Relaxed crystal structures

RbMnTe2 (I-4m2), relaxed in r2SCAN:
{"group": "I-4m2", "cell": {"a": 4.345, "c": 15.06}, "sites": [["Rb", "2a", 0, 0, 0], ["Mn", "2c", 0, 0.5, 0.25], ["Te", "4e", 0, 0, 0.3528]]}

LuMnGe2 (Cmmm), relaxed in r2SCAN:
{"group": "Cmmm", "cell": {"a": 5.64, "b": 18.778, "c": 8.094}, "sites": [["Lu", "4i", 0, 0.1385, 0], ["Lu", "8n", 0, 0.4043, 0.2496], ["Mn", "4k", 0, 0, 0.2564], ["Mn", "8m", 0.25, 0.25, 0.2478], ["Ge", "4g", 0.2663, 0, 0], ["Ge", "4h", 0.2822, 0, 0.5], ["Ge", "4i", 0, 0.2982, 0], ["Ge", "4j", 0, 0.2893, 0.5], ["Ge", "8n", 0, 0.1398, 0.347]]}
